Relaxed structures: amorphous Hf61Si39 oxynitride with 24% N

A learned potential made each cell by melting and quenching, and DFT then relaxed it at 0 K.

A cell of the glass, with its volume free (Hf23N16O50Si14), relaxed in r2SCAN+rVV10:
103
Lattice="10.7159 0 0 0 10.7159 0 0 0 10.7159" pbc="T T T"
O 4.258 6.619 0.133
Si 2.176 4.671 0.413
Si 2.964 7.699 0.373
O 9.72 10.311 0.562
O 6.311 5.145 0.655
O 9.548 6.34 0.85
Si 1.669 0.71 1.005
N 7.99 2.107 1.042
O 5.379 2.639 1.149
O 0.693 1.96 1.157
O 2.127 6.142 1.152
O 3.242 1.047 1.401
O 2.938 3.666 1.413
N 6.348 7.967 1.418
Si 3.945 2.477 1.906
O 9.711 3.827 1.93
Hf 7.47 4.041 1.86
Hf 5.245 6.326 2.026
O 2.914 8.085 2.003
O 10.434 8.236 2.01
O 1.232 10.271 2.064
Si 8.048 1.456 2.615
O 7.795 10.551 2.732
Hf 9.892 10.019 2.799
Si 2.185 6.749 2.868
Si 10.442 2.962 3.114
O 5.712 4.586 3.118
Hf 9.61 6.625 3.053
N 9.702 1.42 3.209
Hf 6.384 8.932 3.179
O 4.822 10.101 3.174
O 3.541 5.98 3.332
O 8.076 5.341 3.357
N 0.776 5.976 3.38
Hf 2.927 9.818 3.395
N 4.212 2.434 3.56
N 7.224 2.568 3.603
O 1.277 3.068 3.665
O 8.516 8.329 3.773
O 5.524 7.251 3.87
Si 5.671 3.136 3.964
O 1.951 8.058 4.118
O 2.103 0.597 4.229
N 9.858 3.537 4.712
O 10.008 10.15 4.816
Hf 0.92 4.743 4.991
Hf 2.753 2.201 5.112
O 2.898 4.317 5.232
O 9.629 6.19 5.226
Hf 4.581 5.708 5.279
Hf 8.18 4.544 5.351
O 6.513 9.59 5.416
Hf 9.791 1.517 5.463
O 5.821 3.771 5.504
O 3.356 9.351 5.561
Si 2.31 8.084 5.748
Hf 8.409 9.163 5.657
O 4.439 1.394 5.947
O 6.397 6.414 6.045
O 3.256 6.862 6.15
O 0.779 1.361 6.326
O 0.921 8.084 6.596
Hf 4.905 10.265 6.56
O 8.639 0.23 6.692
N 8.449 2.801 7.021
N 0.671 4.986 7.09
Hf 10.265 6.606 7.175
O 8.36 7.893 7.165
O 2.836 2.741 7.31
N 8.311 5.367 7.372
Si 7.191 6.676 7.44
O 6.292 1.085 7.479
Hf 4.907 2.823 7.455
O 4.615 4.853 7.532
Si 7.878 1.33 7.655
O 2.965 10.653 7.827
Hf 1.036 0.431 8.189
Si 8.053 3.977 8.33
O 5.18 9.48 8.336
Hf 1.56 3.764 8.435
N 6.47 3.537 8.886
N 6.32 6.866 8.862
O 10.3 9.821 8.901
N 0.416 2.137 8.964
O 10.143 6.685 9.248
N 8.334 1.104 9.299
O 4.488 1.896 9.311
Hf 5.209 5.259 9.437
Hf 3.925 10.688 9.59
O 3.06 4.624 9.724
N 8.878 4.204 9.816
Si 8.978 10.345 9.789
O 8.129 8.959 9.907
O 1.897 0.177 10.19
Hf 6.098 8.531 10.177
Hf 6.415 1.826 10.306
Si 9.972 5.381 10.289
O 1.544 8.029 10.346
N 0.64 4.408 10.468
O 5.879 10.643 10.497
Hf 9.934 2.56 10.61
O 3.937 8.943 10.6
Hf 10.343 8.212 10.701

A cell of the glass, with its volume free (Hf22N16O50Si15), relaxed in r2SCAN+rVV10:
103
Lattice="10.8163 0 0 0 10.8163 0 0 0 10.8163" pbc="T T T"
O 7.715 0.607 0.221
Si 6.096 0.728 0.257
N 6.662 5.117 0.309
Hf 10.096 7.646 0.461
Si 3.906 2.364 0.658
N 5.59 2.263 0.758
Hf 2.259 5.343 0.829
O 9.952 5.292 0.779
O 9.268 2.368 0.867
O 5.506 10.157 0.969
O 9.272 9.556 1.073
O 3.806 3.925 1.245
Hf 8.355 4.14 1.194
Si 1.46 0.663 1.269
N 8.205 7.085 1.43
N 3.037 1.238 1.629
Hf 3.808 8.853 1.628
Hf 7.204 8.942 1.66
O 1.466 9.848 1.822
Hf 9.145 0.654 1.982
O 2.907 7.076 2.013
O 0.37 1.232 2.326
O 5.482 8.042 2.323
N 0.032 7.557 2.434
O 1.505 4.953 2.611
Hf 5.336 3.701 2.748
O 7.261 2.952 2.924
Si 0.443 9.108 2.968
N 7.515 10.618 2.993
O 6.098 5.471 3.12
O 8.848 4.663 3.186
Si 3.494 0.888 3.293
Hf 9.191 6.637 3.296
N 3.753 10.037 3.438
O 4.942 1.622 3.455
N 10.082 10.096 3.695
Hf 1.753 6.45 3.793
O 9.331 2.057 3.887
N 7.81 8.079 3.928
O 4.002 3.901 4.149
Hf 5.82 7.06 4.109
O 1.554 8.625 4.127
Si 8.443 9.67 4.131
Si 8.389 3.405 4.315
O 2.4 1.434 4.362
Hf 6.537 1.047 4.545
O 3.797 7.578 4.586
Si 3.089 9.052 4.604
Hf 0.273 1.37 4.65
O 10.677 6.351 4.735
N 7.16 2.795 5.414
O 0.832 3.174 5.434
O 9.185 4.198 5.544
O 7.905 10.378 5.505
O 2.069 5.487 5.648
Hf 2.894 3.438 5.715
O 5.934 6.074 5.785
O 2.811 9.694 6.026
O 10.391 0.536 6.231
Hf 0.042 4.926 6.155
N 5.646 1.006 6.407
Si 6.782 2.213 6.967
O 4.041 4.505 7.045
O 7.79 7.103 7.103
N 2.732 2.071 7.328
Si 6.296 6.504 7.271
Hf 8.959 10.37 7.292
O 9.813 8.583 7.6
Si 2.557 9.428 7.586
O 8.061 1.538 7.792
O 10.079 5.916 7.78
O 5.176 7.577 7.816
Hf 2.956 5.836 7.888
Hf 4.425 1.253 8.002
O 1.378 4.581 8.051
Si 9.079 7.215 8.058
N 2.247 7.86 8.118
O 1.359 10.403 8.103
O 7.273 9.605 8.191
O 3.929 10.054 8.222
O 5.929 2.822 8.269
O 6.372 5.409 8.437
O 10.502 2.827 8.774
Hf 1.672 2.598 8.985
Hf 5.661 9.137 9.032
O 9.803 0.123 9.138
Si 0.516 10.525 9.473
O 5.575 0.412 9.568
Hf 8.895 1.981 9.627
Hf 10.464 4.889 9.637
Hf 5.426 4.297 9.698
O 3.707 5.425 9.75
N 8.795 6.898 9.708
O 8.578 3.923 9.838
Si 1.857 7.949 9.776
O 3.604 2.459 9.867
O 0.554 9.008 10.109
N 1.183 0.884 10.445
N 1.059 6.598 10.398
O 6.444 7.969 10.546
O 3.167 8.61 10.538
O 1.304 3.918 10.578
Si 7.423 6.623 10.769

A cell of the glass, with its volume free (Hf23N16O50Si14), relaxed in r2SCAN+rVV10:
103
Lattice="10.7921 0 0 0 10.7921 0 0 0 10.7921" pbc="T T T"
Si 7.203 3.945 0.189
O 1.344 7.639 0.243
Hf 9.514 1.498 0.371
Hf 2.163 1.493 0.507
O 5.699 3.383 0.56
O 1.043 5.231 0.626
N 7.694 0.201 1.012
Hf 5.584 0.288 1
N 0.444 0.494 1.272
O 8.036 8.115 1.278
N 2.875 3.228 1.424
O 7.836 4.769 1.424
O 3.73 0.845 1.647
N 5.371 6.619 1.592
Hf 4.378 4.708 1.734
O 5.325 9.349 1.834
Si 1.642 4.265 1.878
Hf 0.769 6.912 2.034
O 0.105 8.865 2.001
O 8.877 2.391 2.123
Hf 7.572 6.569 2.39
O 0.294 3.745 2.534
O 6.004 1.452 2.621
N 2.477 5.575 2.692
Si 5.002 8.004 2.671
Si 0.267 10.372 2.691
N 9.739 6.176 2.828
Hf 7.885 0.824 3.092
Hf 9.287 3.962 3.344
Hf 4.085 1.929 3.37
O 5.026 3.853 3.421
O 9.723 0.012 3.471
N 3.511 8.145 3.566
O 1.623 10.322 3.575
O 6.276 7.706 3.713
O 2.325 2.592 3.988
N 7.478 5.327 4.111
O 0.834 7.272 4.213
Si 2.929 9.653 4.327
Si 10.031 6.802 4.387
N 4.114 0.051 4.466
O 8.113 2.576 4.544
Hf 2.705 6.44 4.571
O 8.976 8.044 4.705
O 6.929 10.743 4.688
O 10.59 2.907 4.902
Hf 6.489 3.758 5.085
O 5.328 2.066 5.222
Si 1.431 3.144 5.162
Si 5.51 0.426 5.322
O 1.619 4.779 5.421
O 4.765 5.743 5.455
Hf 6.648 6.708 5.516
O 9.954 5.721 5.562
N 2.221 9.251 5.88
O 9.323 10.483 6.035
Si 8.833 8.927 6.107
O 4.884 8.466 6.198
Hf 9.415 1.808 6.254
O 1.892 2.515 6.551
O 7.362 8.424 6.615
N 7.014 4.97 6.682
Si 3.335 8.371 6.784
N 2.86 6.71 6.876
O 5.696 0.227 6.998
Hf 0.555 9.938 7.015
Hf 0.424 5.32 7.129
Si 4.301 5.771 7.099
N 9.986 8.353 7.175
N 7.756 2.207 7.327
O 10.077 3.598 7.447
O 0.042 1.041 7.514
O 4.285 4.256 7.643
O 5.282 6.739 8.027
Hf 5.894 9.068 7.963
Si 6.731 1.107 8.072
Hf 8.115 4.221 8.141
O 3.703 9.246 8.168
O 9.32 5.928 8.295
Hf 1.234 2.515 8.449
O 0.761 6.84 8.534
O 1.585 4.512 8.621
Si 10.008 7.395 8.556
O 7.324 10.481 8.69
O 1.123 9.511 8.756
O 5.843 1.913 9.151
N 2.917 1.976 9.441
Hf 4.404 3.311 9.408
O 6.725 8.106 9.564
O 6.832 5.011 9.737
Si 3.598 9.372 9.825
Hf 2.129 6.108 9.923
O 9.7 8.103 9.963
O 5.034 10.113 9.978
O 3.693 7.77 10.146
O 9.66 10.584 10.072
O 8.297 3.021 10.207
Hf 5.434 6.611 10.203
O 0.342 2.327 10.266
N 3.943 5.17 10.347
Hf 8.065 9.346 10.538
Hf 0.51 9.498 10.692
O 2.499 10.159 10.692

A cell of the glass, with its volume free (Hf22N16O50Si15), relaxed in r2SCAN+rVV10:
103
Lattice="10.8667 0 0 0 10.8667 0 0 0 10.8667" pbc="T T T"
N 1.535 9.183 0.143
Si 4.474 3.886 0.244
O 5.134 5.37 0.255
O 9.114 8.928 0.332
O 1.071 3.766 0.528
O 9.017 3.952 0.539
O 3.322 7.213 0.586
O 4.32 9.714 0.729
Si 5.638 10.622 0.663
N 8.257 6.635 1.034
O 7.166 10.19 1.054
Hf 10.842 10.274 1.143
Si 4.729 6.613 1.224
O 0.621 1.347 1.324
Hf 7.117 2.572 1.352
O 5.891 7.719 1.429
Si 8.663 5.144 1.605
O 5.514 1.023 1.697
O 3.846 3.438 1.674
Hf 2.772 8.84 1.763
Hf 7.69 8.413 2.103
N 8.702 1.728 2.233
Hf 1.856 3.01 2.315
N 7.388 4.326 2.492
O 9.301 9.793 2.704
N 4.531 6.027 2.837
O 9.751 5.295 2.875
O 1.114 9.592 2.874
O 2.619 1.458 3.195
N 2.191 7.359 3.175
O 3.874 9.933 3.296
Hf 4.445 1.143 3.51
O 0.31 3.056 3.5
Hf 8.106 0.278 3.596
O 6.794 9.53 3.594
Hf 9.328 3.21 3.653
Hf 6.336 5.59 3.681
Si 3.082 6.051 3.721
O 2.467 4.509 3.827
O 6.456 2.009 3.854
N 7.731 7.086 3.944
Si 1.33 8.484 4.1
Hf 9.528 6.377 4.658
O 9.065 1.606 4.846
O 0.015 7.82 4.752
Si 3.881 9.58 4.913
O 4.392 2.747 4.984
Si 6.021 2.846 5.23
O 4.623 0.162 5.341
N 6.288 4.519 5.431
O 9.395 4.496 5.417
O 3.311 6.219 5.367
N 4.957 8.399 5.431
N 2.258 9.186 5.417
Hf 7.027 8.508 5.458
O 7.586 10.551 5.66
Hf 2.938 4.101 5.955
O 8.833 7.46 6.381
O 6.716 2.041 6.455
O 1.171 4.699 6.474
Hf 9.091 0.939 6.721
O 0.099 1.932 6.679
O 10.172 10.168 6.707
Hf 4.072 7.336 6.936
Si 5.958 5.139 7.021
Hf 5.863 0.117 7.095
O 2.64 2.48 7.122
N 6.204 6.81 7.054
Hf 1.048 9.453 7.129
Hf 10.342 3.994 7.219
O 4.298 5.091 7.251
O 6.799 9.175 7.509
O 4.234 10.017 7.665
Si 1.324 1.806 7.774
O 8.893 2.707 7.906
Si 9.411 7.199 7.889
O 1.57 0.212 8.075
O 9.686 5.629 8.052
O 7.687 0.519 8.238
O 5.149 1.755 8.224
O 6.71 4.413 8.223
O 0.003 7.957 8.181
O 2.553 8.206 8.33
Si 6.58 7.814 8.397
Hf 7.035 2.56 8.755
N 0.675 2.873 9.023
N 8.19 7.64 9.091
O 5.145 7.963 9.158
O 1.774 5.488 9.457
Hf 3.746 9.66 9.511
Si 4.285 2.044 9.588
N 3.363 3.454 9.866
Si 1.74 3.931 9.881
Hf 1.377 7.367 9.869
O 5.875 10.633 9.916
O 3.443 0.739 9.973
Hf 8.216 10.585 10.069
N 10.089 0.305 10.262
O 8.036 1.8 10.469
N 5.649 2.756 10.534
O 10.479 6.799 10.479
Si 9.002 7.379 10.625
Hf 10.277 2.268 10.84

A cell of the glass, with its volume free (Hf21N14O47Si13), relaxed in r2SCAN+rVV10:
95
Lattice="10.4638 0 0 0 10.4638 0 0 0 10.4638" pbc="T T T"
Si 6.82 3.903 0.049
O 10.123 10.029 0.034
N 8.499 4.367 0.059
O 5.854 5.3 0.125
O 9.077 6.92 0.31
Hf 1.804 1.974 0.568
O 1.167 8.112 1.049
O 6.37 7.996 1.076
O 0.975 5.543 1.189
O 7.767 10.305 1.213
O 1.794 0.018 1.335
Si 0.434 9.538 1.344
N 6.535 2.947 1.405
N 3.473 7.005 1.406
Hf 4.95 1.65 1.597
Hf 9.378 5.483 1.647
Hf 3.392 9.085 1.569
O 0.309 2.395 1.78
Hf 5.436 6.346 1.812
Si 6.684 9.305 1.941
N 3.069 2.279 2.125
N 5.13 9.973 2.39
O 7.593 5.861 2.635
Hf 1.71 6.665 2.716
O 10.059 9.463 2.678
O 5.121 4.738 3.013
O 9.02 3.621 3.193
Si 10.378 2.667 3.328
O 2.205 8.577 3.28
Hf 6.886 3.366 3.373
O 7.316 8.982 3.443
O 10.313 6.206 3.46
O 5.202 2.123 3.583
O 5.441 7.195 3.705
N 7.639 1.392 4.026
O 10.455 1.23 4.119
Hf 3.253 2.158 4.097
O 1.017 3.54 4.189
Hf 9.002 10.308 4.165
O 2.498 5.786 4.269
O 3.428 0.144 4.492
Hf 7.73 6.729 4.489
Hf 5.241 9.14 4.497
Hf 4.473 5.545 4.787
O 9.149 8.232 5.017
O 6.629 4.996 5.095
Hf 2.031 9.357 5.082
N 3.791 3.691 5.297
Hf 0.572 5.253 5.314
O 3.714 8.12 5.416
Si 7.06 1.133 5.581
O 9.026 5.577 5.741
O 6.602 7.871 5.777
O 5.911 10.437 5.869
N 1.159 7.262 6.037
O 8.286 0.142 6.202
Si 10.154 8.067 6.297
O 0.3 9.675 6.319
O 6.785 2.476 6.387
O 2.446 1.779 6.543
Si 2.883 3.407 6.64
O 4.27 5.994 6.841
Hf 7.441 4.261 6.969
N 1.544 4.356 7.014
O 2.824 9.621 7.044
Hf 7.376 9.042 7.205
Hf 2.926 7.553 7.256
Si 2.79 0.646 7.698
N 9.222 7.955 7.719
O 3.957 3.495 7.904
N 9.063 4.063 8.054
O 6.873 5.901 8.115
N 4.404 0.907 8.175
O 5.774 8.974 8.372
Hf 0.036 9.626 8.611
Si 1.265 4.413 8.706
Hf 4.83 5.369 8.693
O 1.587 0.614 8.8
O 1.447 8.216 8.797
Si 4.789 2.424 8.866
O 8.273 10.035 8.862
N 6.165 3.416 8.968
O 0.45 5.838 8.985
Hf 8.865 6.141 8.977
O 3.764 7.082 9.067
Si 5.064 10.153 9.181
Si 9.388 3.231 9.509
O 2.7 4.892 9.463
N 0.629 3.148 9.628
O 8.648 1.823 9.927
O 6.164 0.632 10.023
Si 7.851 0.451 10.16
Hf 2.008 6.735 10.181
O 3.948 9.683 10.234
O 3.954 2.31 10.28

A cell of the glass, with its volume free (Hf23N16O50Si14), relaxed in r2SCAN+rVV10:
103
Lattice="10.7961 0 0 0 10.7961 0 0 0 10.7961" pbc="T T T"
Hf 1.294 7.896 0.01
O 9.673 9.144 0.171
O 1.816 10.006 0.2
N 0.296 6.224 0.478
O 5.936 5.466 0.775
O 0.156 3.61 0.923
O 3.095 7.228 0.89
Hf 9.263 5.638 0.977
Si 6.076 7.039 1.236
N 9.398 1.483 1.319
Si 5.117 0.522 1.398
Hf 10.787 10.628 1.393
O 4.081 1.935 1.474
N 7.68 7.627 1.557
O 6.676 0.783 1.794
O 0.771 8.771 2.056
Si 3.433 6.678 2.348
O 4.532 10.143 2.327
Si 8.215 0.789 2.367
O 3.133 5.085 2.405
O 8.97 10.099 2.465
N 8.547 4.283 2.591
O 5.036 7.228 2.576
Hf 10.303 2.809 2.727
O 0.673 0.92 2.93
O 10.092 6.228 2.962
O 5.914 3.306 3.245
Hf 3.971 3.41 3.244
Hf 9.021 8.085 3.296
O 1.57 3.151 3.5
Si 7.51 3.255 3.55
Si 1.48 8.592 3.516
N 8.417 1.841 3.664
N 2.528 7.276 3.653
Si 8.989 5.247 3.994
Hf 4.388 9.154 4.001
O 2.398 9.892 4.024
Hf 1.569 5.183 4.206
O 3.797 1.748 4.373
O 8.21 6.614 4.427
O 0.115 8.422 4.353
Hf 1.875 1.245 4.547
O 10.286 4.3 4.608
O 7.701 4.208 4.894
N 3.366 4.538 4.897
N 8.404 9.201 4.861
N 5.612 10.449 4.869
O 0.306 0.288 5.633
O 5.252 8.029 5.626
Hf 10.029 9.327 5.958
Hf 5.02 1.15 6.077
O 1.055 5.575 6.073
Hf 6.884 9.384 6.112
O 6.895 2.026 6.179
O 1.221 2.5 6.243
O 5.457 5.559 6.293
O 3.071 0.376 6.362
Si 3.991 4.629 6.424
O 2.049 8.733 6.708
O 4.729 3.218 6.823
Hf 6.874 3.99 6.803
O 10.237 7.566 6.838
Si 0.324 1.315 6.934
Si 5.561 7.073 6.924
Hf 10.572 4.138 7.031
O 9.698 2.045 7.191
N 8.698 4.85 7.211
O 7.123 7.506 7.224
Si 2.385 10.135 7.398
N 8.808 10.094 7.438
O 3.211 5.483 7.551
Hf 1.432 6.971 7.582
N 5.981 10.691 7.658
Hf 7.73 1.097 7.821
Hf 8.914 6.635 8.027
N 1.031 0.235 8.112
O 4.725 7.678 8.192
O 0.059 5.662 8.432
O 7.314 2.973 8.534
O 5.828 5.246 8.754
O 3.176 10.087 8.843
O 0.328 3.313 8.973
O 0.416 8.482 8.991
Hf 9.95 10.097 9.117
Hf 5.421 9.458 9.332
N 2.231 6.676 9.445
O 8.71 0.928 9.573
Si 1.943 0.308 9.757
Hf 4.136 6.128 9.761
O 7.382 9.258 9.871
O 2.799 1.657 9.977
N 8.547 6.747 10.04
Hf 6.617 4.104 10.114
Hf 1.238 4.824 10.133
O 0.34 0.816 10.348
Hf 9.784 2.473 10.318
O 5.385 2.611 10.294
N 3.27 4.287 10.474
O 8.557 4.044 10.642
Si 3.82 2.706 10.684
O 5.389 7.745 10.7
O 5.026 10.771 10.689
Si 8.244 8.221 10.786
